Relaxed crystal structures

SrMo2O2(P2O7)2 (P21/c), relaxed in r2SCAN+U:
{"group": "P2_1/c", "cell": {"a": 7.954, "b": 7.761, "c": 12.311, "beta": 129.27}, "sites": [["Sr", "2a", 0, 0, 0], ["Mo", "4e", 0.3908, 0.2188, 0.8372], ["P", "4e", 0.0381, 0.6151, 0.2138], ["P", "4e", 0.3456, 0.0983, 0.5638], ["O", "4e", 0.0822, 0.1507, 0.2285], ["O", "4e", 0.0988, 0.7306, 0.6743], ["O", "4e", 0.1371, 0.005, 0.4312], ["O", "4e", 0.2209, 0.0122, 0.8117], ["O", "4e", 0.2774, 0.2049, 0.6349], ["O", "4e", 0.3689, 0.6217, 0.5849], ["O", "4e", 0.4288, 0.2203, 0.5106], ["O", "4e", 0.4954, 0.0405, 0.3385]]}

ZnMo2O2(P2O7)2 (P-421c), relaxed in r2SCAN+U:
{"group": "P-42_1c", "cell": {"a": 8.257, "c": 12.5}, "sites": [["Zn", "2a", 0, 0, 0], ["Mo", "4d", 0, 0.5, 0.3219], ["O", "4d", 0, 0.5, 0.4535], ["P", "8e", 0.1146, 0.1366, 0.2157], ["O", "4c", 0, 0, 0.2666], ["O", "8e", 0.072, 0.1632, 0.1005], ["O", "8e", 0.2881, 0.0789, 0.2331], ["O", "8e", 0.0874, 0.2829, 0.2866]]}

BeMo2O2(P2O7)2 (P-421c), relaxed in r2SCAN+U:
{"group": "P-42_1c", "cell": {"a": 8.297, "c": 11.124}, "sites": [["Be", "2a", 0, 0, 0], ["Mo", "4d", 0, 0.5, 0.3231], ["O", "4d", 0, 0.5, 0.471], ["P", "8e", 0.1166, 0.1295, 0.2165], ["O", "4c", 0, 0, 0.2795], ["O", "8e", 0.0768, 0.1379, 0.0854], ["O", "8e", 0.2894, 0.0767, 0.2419], ["O", "8e", 0.0867, 0.2838, 0.2851]]}

Zr2MoO4(PO4)2 (Pbcn), relaxed in r2SCAN+U:
{"group": "Pbcn", "cell": {"a": 12.387, "b": 9.229, "c": 9.395}, "sites": [["Zr", "8d", 0.3699, 0.2736, 0.4526], ["Mo", "4c", 0, 0.4622, 0.25], ["P", "8d", 0.3564, 0.3835, 0.1058], ["O", "8d", 0.1512, 0.0456, 0.0721], ["O", "8d", 0.0693, 0.3512, 0.1277], ["O", "8d", 0.2799, 0.3006, 0.0071], ["O", "8d", 0.4066, 0.0737, 0.3392], ["O", "8d", 0.4715, 0.3297, 0.0829], ["O", "8d", 0.3238, 0.3591, 0.2618]]}

Zr8Mo4O15(O2)(PO4)8 (P1), relaxed in r2SCAN+U:
{"group": "P1", "cell": {"a": 12.431, "b": 9.212, "c": 9.399, "alpha": 89.75, "beta": 90.08, "gamma": 90.01}, "sites": [["Zr", "1a", 0.37, 0.274, 0.453], ["Zr", "1a", 0.13, 0.2303, 0.9543], ["Zr", "1a", 0.63, 0.2736, 0.0484], ["Zr", "1a", 0.868, 0.2278, 0.549], ["Zr", "1a", 0.6303, 0.7276, 0.5452], ["Zr", "1a", 0.8731, 0.7714, 0.0461], ["Zr", "1a", 0.3721, 0.7251, 0.9514], ["Zr", "1a", 0.1293, 0.781, 0.4545], ["Mo", "1a", -0.0016, 0.4626, 0.2557], ["Mo", "1a", 0.503, 0.0383, 0.7491], ["Mo", "1a", 0.0016, 0.5378, 0.7448], ["Mo", "1a", 0.4969, 0.9624, 0.2502], ["P", "1a", 0.3574, 0.3817, 0.1047], ["P", "1a", 0.1423, 0.1221, 0.6082], ["P", "1a", 0.6423, 0.3824, 0.3949], ["P", "1a", 0.8587, 0.1196, 0.8995], ["P", "1a", 0.6456, 0.6168, 0.8931], ["P", "1a", 0.8561, 0.886, 0.3911], ["P", "1a", 0.3573, 0.6196, 0.6037], ["P", "1a", 0.1451, 0.8786, 0.1017], ["O", "1a", 0.1501, 0.0395, 0.0637], ["O", "1a", 0.3542, 0.4573, 0.5696], ["O", "1a", 0.8448, 0.0467, 0.4299], ["O", "1a", 0.6559, 0.4552, 0.9301], ["O", "1a", 0.8603, 0.9556, 0.9266], ["O", "1a", 0.6469, 0.5451, 0.4273], ["O", "1a", 0.1533, 0.9615, 0.5679], ["O", "1a", 0.3486, 0.5432, 0.0687], ["O", "1a", 0.087, 0.3004, 0.1845], ["O", "1a", 0.085, 0.4251, 0.0817], ["O", "1a", 0.4312, 0.1459, 0.6258], ["O", "1a", 0.9225, 0.3495, 0.3682], ["O", "1a", 0.5706, 0.1532, 0.869], ["O", "1a", 0.9344, 0.6306, 0.8832], ["O", "1a", 0.5697, 0.8552, 0.3726], ["O", "1a", 0.0651, 0.6668, 0.6339], ["O", "1a", 0.4296, 0.8475, 0.1301], ["O", "1a", 0.2821, 0.2953, 0.0075], ["O", "1a", 0.2196, 0.2097, 0.515], ["O", "1a", 0.7184, 0.3019, 0.4965], ["O", "1a", 0.7773, 0.1909, 0.9987], ["O", "1a", 0.7231, 0.7035, 0.987], ["O", "1a", 0.7805, 0.7972, 0.4864], ["O", "1a", 0.2769, 0.6987, 0.5068], ["O", "1a", 0.2227, 0.796, 0.0051], ["O", "1a", 0.4026, 0.0726, 0.3388], ["O", "1a", 0.0997, 0.418, 0.8102], ["O", "1a", 0.5884, 0.0742, 0.1585], ["O", "1a", 0.907, 0.4333, 0.6495], ["O", "1a", 0.5974, 0.9277, 0.6613], ["O", "1a", 0.9031, 0.5752, 0.172], ["O", "1a", 0.4116, 0.926, 0.8409], ["O", "1a", 0.0821, 0.5707, 0.3583], ["O", "1a", 0.4727, 0.3304, 0.0819], ["O", "1a", 0.0272, 0.1731, 0.5822], ["O", "1a", 0.5284, 0.325, 0.4159], ["O", "1a", 0.9692, 0.1864, 0.9284], ["O", "1a", 0.5307, 0.6683, 0.9187], ["O", "1a", 0.9721, 0.8372, 0.4146], ["O", "1a", 0.4702, 0.6796, 0.5792], ["O", "1a", 0.0315, 0.8197, 0.0806], ["O", "1a", 0.3257, 0.359, 0.2612], ["O", "1a", 0.1716, 0.1371, 0.7661], ["O", "1a", 0.6765, 0.3575, 0.2398], ["O", "1a", 0.827, 0.147, 0.7436], ["O", "1a", 0.6749, 0.6392, 0.7356], ["O", "1a", 0.8262, 0.8642, 0.2337], ["O", "1a", 0.326, 0.6417, 0.7601], ["O", "1a", 0.1765, 0.8551, 0.2589]]}

Th8Mo4O15(O2)(PO4)8 (P1), relaxed in r2SCAN+U:
{"group": "P1", "cell": {"a": 13.327, "b": 9.799, "c": 10.018, "alpha": 89.75, "beta": 90.09, "gamma": 90.02}, "sites": [["Th", "1a", 0.37, 0.274, 0.453], ["Th", "1a", 0.1261, 0.2291, 0.9557], ["Th", "1a", 0.6262, 0.2728, 0.0462], ["Th", "1a", 0.8688, 0.2293, 0.546], ["Th", "1a", 0.6258, 0.7292, 0.5442], ["Th", "1a", 0.8721, 0.7705, 0.0451], ["Th", "1a", 0.3714, 0.727, 0.9522], ["Th", "1a", 0.125, 0.7792, 0.4566], ["Mo", "1a", 0.9981, 0.4615, 0.2549], ["Mo", "1a", 0.4999, 0.04, 0.7486], ["Mo", "1a", -0.0014, 0.5388, 0.7455], ["Mo", "1a", 0.4955, 0.9619, 0.2492], ["P", "1a", 0.3559, 0.3782, 0.1018], ["P", "1a", 0.14, 0.1257, 0.6054], ["P", "1a", 0.6397, 0.3807, 0.3957], ["P", "1a", 0.8573, 0.1217, 0.8994], ["P", "1a", 0.6421, 0.6208, 0.895], ["P", "1a", 0.8547, 0.883, 0.3936], ["P", "1a", 0.3557, 0.6231, 0.6016], ["P", "1a", 0.1414, 0.8761, 0.102], ["O", "1a", 0.1426, 0.0284, 0.0665], ["O", "1a", 0.3551, 0.4704, 0.5678], ["O", "1a", 0.8476, 0.0351, 0.4285], ["O", "1a", 0.6479, 0.4682, 0.9296], ["O", "1a", 0.8601, 0.9676, 0.9279], ["O", "1a", 0.641, 0.5339, 0.4274], ["O", "1a", 0.1461, 0.9738, 0.5686], ["O", "1a", 0.3506, 0.5303, 0.0654], ["O", "1a", 0.0825, 0.3096, 0.1895], ["O", "1a", 0.0847, 0.4301, 0.0971], ["O", "1a", 0.4308, 0.1418, 0.6356], ["O", "1a", 0.9245, 0.3523, 0.3552], ["O", "1a", 0.5664, 0.1467, 0.8591], ["O", "1a", 0.9322, 0.6278, 0.8707], ["O", "1a", 0.565, 0.8603, 0.3619], ["O", "1a", 0.0627, 0.6578, 0.6436], ["O", "1a", 0.429, 0.855, 0.139], ["O", "1a", 0.2829, 0.2977, 0.0134], ["O", "1a", 0.2151, 0.2056, 0.5195], ["O", "1a", 0.7146, 0.3069, 0.4877], ["O", "1a", 0.7784, 0.189, 0.9889], ["O", "1a", 0.7171, 0.6994, 0.9824], ["O", "1a", 0.7806, 0.8026, 0.4811], ["O", "1a", 0.2786, 0.697, 0.5129], ["O", "1a", 0.2175, 0.8012, 0.0138], ["O", "1a", 0.4106, 0.066, 0.3376], ["O", "1a", 0.0862, 0.4272, 0.8182], ["O", "1a", 0.5791, 0.0661, 0.1583], ["O", "1a", 0.9136, 0.4417, 0.649], ["O", "1a", 0.5853, 0.9364, 0.6605], ["O", "1a", 0.9107, 0.565, 0.1702], ["O", "1a", 0.4166, 0.9348, 0.8393], ["O", "1a", 0.0706, 0.5631, 0.3592], ["O", "1a", 0.4631, 0.3258, 0.0787], ["O", "1a", 0.0333, 0.1784, 0.5788], ["O", "1a", 0.534, 0.3232, 0.4193], ["O", "1a", 0.9604, 0.1852, 0.9295], ["O", "1a", 0.5355, 0.6737, 0.9212], ["O", "1a", 0.9621, 0.8325, 0.42], ["O", "1a", 0.4608, 0.6823, 0.5764], ["O", "1a", 0.0361, 0.8171, 0.0777], ["O", "1a", 0.3283, 0.3587, 0.2496], ["O", "1a", 0.1657, 0.1419, 0.754], ["O", "1a", 0.6689, 0.3583, 0.249], ["O", "1a", 0.831, 0.1465, 0.7519], ["O", "1a", 0.668, 0.6424, 0.7469], ["O", "1a", 0.8293, 0.8614, 0.2453], ["O", "1a", 0.3284, 0.6431, 0.7492], ["O", "1a", 0.1685, 0.855, 0.2501]]}

Zr2MoO4(PO4)2 (C2/c), relaxed in r2SCAN+U:
{"group": "C2/c", "cell": {"a": 15.822, "b": 9.171, "c": 9.594, "beta": 125.58}, "sites": [["Zr", "8f", 0.8826, 0.7744, 0.4247], ["Mo", "4e", 0, 0.5408, 0.25], ["P", "8f", 0.1393, 0.8816, 0.7462], ["O", "8f", 0.9214, 0.5708, 0.5697], ["O", "8f", 0.0402, 0.8169, 0.5894], ["O", "8f", 0.8617, 0.8678, 0.5955], ["O", "8f", 0.9195, 0.6514, 0.2783], ["O", "8f", 0.8529, 0.9564, 0.285], ["O", "8f", 0.7332, 0.6998, 0.2771]]}

Zr8Mo4O15(O2)(PO4)8 (P1), relaxed in r2SCAN+U:
{"group": "P1", "cell": {"a": 15.789, "b": 9.119, "c": 9.664, "alpha": 89.87, "beta": 125.46, "gamma": 90.21}, "sites": [["Zr", "1a", 0.883, 0.774, 0.425], ["Zr", "1a", 0.1173, 0.7821, 0.0632], ["Zr", "1a", 0.1146, 0.2316, 0.5633], ["Zr", "1a", 0.8812, 0.2291, 0.9258], ["Zr", "1a", 0.382, 0.2788, 0.4175], ["Zr", "1a", 0.6164, 0.2787, 0.0625], ["Zr", "1a", 0.6176, 0.7317, 0.5615], ["Zr", "1a", 0.3819, 0.7294, 0.9156], ["Mo", "1a", -0.001, 0.548, 0.2401], ["Mo", "1a", -0.0019, 0.4641, 0.7395], ["Mo", "1a", 0.4984, 0.0458, 0.2394], ["Mo", "1a", 0.4998, 0.963, 0.7383], ["P", "1a", 0.1387, 0.8817, 0.7405], ["P", "1a", 0.8604, 0.8939, 0.7364], ["P", "1a", 0.8595, 0.1203, 0.2481], ["P", "1a", 0.1387, 0.123, 0.2408], ["P", "1a", 0.6394, 0.3879, 0.7379], ["P", "1a", 0.3586, 0.3849, 0.7426], ["P", "1a", 0.3604, 0.624, 0.2432], ["P", "1a", 0.638, 0.6228, 0.2344], ["O", "1a", 0.9126, 0.5237, 0.4989], ["O", "1a", 0.8828, 0.6072, 0.5966], ["O", "1a", 0.0812, 0.5811, 0.9087], ["O", "1a", 0.0782, 0.4393, 0.4231], ["O", "1a", 0.9149, 0.4323, 0.0666], ["O", "1a", 0.4184, 0.0738, 0.5595], ["O", "1a", 0.5785, 0.0764, 0.9158], ["O", "1a", 0.5805, 0.9359, 0.4187], ["O", "1a", 0.4195, 0.9324, 0.0618], ["O", "1a", 0.0414, 0.7961, 0.6046], ["O", "1a", 0.9611, 0.8251, 0.8858], ["O", "1a", 0.9564, 0.1984, 0.3936], ["O", "1a", 0.0387, 0.1893, 0.0892], ["O", "1a", 0.5398, 0.3197, 0.5862], ["O", "1a", 0.459, 0.321, 0.8961], ["O", "1a", 0.459, 0.6929, 0.396], ["O", "1a", 0.5392, 0.6871, 0.0782], ["O", "1a", 0.8589, 0.901, 0.5769], ["O", "1a", 0.1483, 0.8812, 0.9075], ["O", "1a", 0.1403, 0.1364, 0.4002], ["O", "1a", 0.8558, 0.1298, 0.0858], ["O", "1a", 0.3575, 0.3724, 0.5833], ["O", "1a", 0.6418, 0.3751, 0.8984], ["O", "1a", 0.6351, 0.6345, 0.3896], ["O", "1a", 0.3599, 0.6349, 0.0843], ["O", "1a", 0.9249, 0.6716, 0.2681], ["O", "1a", 0.0777, 0.6484, 0.1975], ["O", "1a", 0.0797, 0.3532, 0.7132], ["O", "1a", 0.9317, 0.3477, 0.7892], ["O", "1a", 0.4194, 0.1554, 0.2726], ["O", "1a", 0.5756, 0.1587, 0.2051], ["O", "1a", 0.5802, 0.8549, 0.7069], ["O", "1a", 0.4216, 0.8505, 0.7715], ["O", "1a", 0.8622, 0.9583, 0.2925], ["O", "1a", 0.144, 0.96, 0.2065], ["O", "1a", 0.1323, 0.0413, 0.6848], ["O", "1a", 0.8518, 0.0509, 0.7838], ["O", "1a", 0.355, 0.4614, 0.2797], ["O", "1a", 0.647, 0.4606, 0.2027], ["O", "1a", 0.6447, 0.5503, 0.7018], ["O", "1a", 0.3507, 0.5473, 0.775], ["O", "1a", 0.732, 0.7069, 0.2664], ["O", "1a", 0.2657, 0.7036, 0.2121], ["O", "1a", 0.2656, 0.3015, 0.7152], ["O", "1a", 0.7335, 0.308, 0.7664], ["O", "1a", 0.2322, 0.2036, 0.2675], ["O", "1a", 0.763, 0.1947, 0.2156], ["O", "1a", 0.768, 0.8039, 0.703], ["O", "1a", 0.2337, 0.8083, 0.7662]]}

Th2MoO4(PO4)2 (C2/c), relaxed in r2SCAN+U:
{"group": "C2/c", "cell": {"a": 16.887, "b": 9.789, "c": 10.209, "beta": 125.7}, "sites": [["Th", "8f", 0.8825, 0.7735, 0.4242], ["Mo", "4e", 0, 0.5378, 0.25], ["P", "8f", 0.1389, 0.8806, 0.7461], ["O", "8f", 0.9259, 0.5666, 0.5792], ["O", "8f", 0.0444, 0.8198, 0.5991], ["O", "8f", 0.8606, 0.8651, 0.6036], ["O", "8f", 0.9255, 0.6418, 0.2781], ["O", "8f", 0.8549, 0.9672, 0.2838], ["O", "8f", 0.727, 0.695, 0.2731]]}

Zr8Mo4O15(O2)(PO4)8 (P1), relaxed in HSE06:
{"group": "P1", "cell": {"a": 15.743, "b": 9.101, "c": 9.661, "alpha": 89.9, "beta": 125.32, "gamma": 90.17}, "sites": [["Zr", "1a", 0.883, 0.774, 0.425], ["Zr", "1a", 0.1159, 0.7812, 0.0609], ["Zr", "1a", 0.1137, 0.2308, 0.5613], ["Zr", "1a", 0.8819, 0.2285, 0.9269], ["Zr", "1a", 0.3826, 0.2787, 0.4184], ["Zr", "1a", 0.615, 0.278, 0.0599], ["Zr", "1a", 0.6163, 0.7308, 0.5594], ["Zr", "1a", 0.3824, 0.7294, 0.917], ["Mo", "1a", -0.0017, 0.5479, 0.2383], ["Mo", "1a", -0.002, 0.4621, 0.7393], ["Mo", "1a", 0.4978, 0.0452, 0.2383], ["Mo", "1a", 0.4995, 0.9628, 0.7383], ["P", "1a", 0.1385, 0.8824, 0.7395], ["P", "1a", 0.8597, 0.8931, 0.7366], ["P", "1a", 0.8589, 0.1192, 0.2475], ["P", "1a", 0.1385, 0.1221, 0.2403], ["P", "1a", 0.6391, 0.3877, 0.7375], ["P", "1a", 0.3586, 0.3853, 0.7412], ["P", "1a", 0.3597, 0.6226, 0.2417], ["P", "1a", 0.6376, 0.622, 0.2345], ["O", "1a", 0.9149, 0.5238, 0.5018], ["O", "1a", 0.8848, 0.6056, 0.5972], ["O", "1a", 0.0799, 0.5785, 0.9072], ["O", "1a", 0.0757, 0.4374, 0.4176], ["O", "1a", 0.9155, 0.4337, 0.0651], ["O", "1a", 0.419, 0.0743, 0.5624], ["O", "1a", 0.5788, 0.0752, 0.9139], ["O", "1a", 0.579, 0.9344, 0.4145], ["O", "1a", 0.4184, 0.9328, 0.0626], ["O", "1a", 0.0411, 0.7996, 0.6003], ["O", "1a", 0.9593, 0.8222, 0.8854], ["O", "1a", 0.9558, 0.195, 0.3951], ["O", "1a", 0.0397, 0.1912, 0.0895], ["O", "1a", 0.5405, 0.3182, 0.586], ["O", "1a", 0.4573, 0.3169, 0.893], ["O", "1a", 0.4577, 0.6924, 0.3939], ["O", "1a", 0.5399, 0.6906, 0.081], ["O", "1a", 0.8593, 0.8988, 0.5781], ["O", "1a", 0.1448, 0.8803, 0.9034], ["O", "1a", 0.1384, 0.1337, 0.3981], ["O", "1a", 0.8582, 0.1292, 0.088], ["O", "1a", 0.3589, 0.3748, 0.5833], ["O", "1a", 0.6394, 0.3759, 0.8961], ["O", "1a", 0.6349, 0.6325, 0.39], ["O", "1a", 0.3605, 0.6328, 0.0841], ["O", "1a", 0.9248, 0.6697, 0.2681], ["O", "1a", 0.0769, 0.6492, 0.1973], ["O", "1a", 0.0791, 0.3521, 0.7121], ["O", "1a", 0.9318, 0.3459, 0.7879], ["O", "1a", 0.4208, 0.1548, 0.2744], ["O", "1a", 0.5741, 0.1567, 0.2019], ["O", "1a", 0.5775, 0.8542, 0.7033], ["O", "1a", 0.4224, 0.8517, 0.7736], ["O", "1a", 0.8593, 0.9571, 0.2899], ["O", "1a", 0.1423, 0.9594, 0.2026], ["O", "1a", 0.1347, 0.0426, 0.687], ["O", "1a", 0.8532, 0.0509, 0.7853], ["O", "1a", 0.355, 0.4602, 0.2797], ["O", "1a", 0.6433, 0.4598, 0.1981], ["O", "1a", 0.6437, 0.5501, 0.6998], ["O", "1a", 0.3535, 0.5476, 0.7782], ["O", "1a", 0.7332, 0.7029, 0.2689], ["O", "1a", 0.2639, 0.7016, 0.2075], ["O", "1a", 0.2634, 0.3048, 0.7091], ["O", "1a", 0.7346, 0.3085, 0.77], ["O", "1a", 0.2336, 0.2012, 0.2713], ["O", "1a", 0.7619, 0.1952, 0.2116], ["O", "1a", 0.7655, 0.8066, 0.7008], ["O", "1a", 0.2342, 0.8077, 0.7685]]}
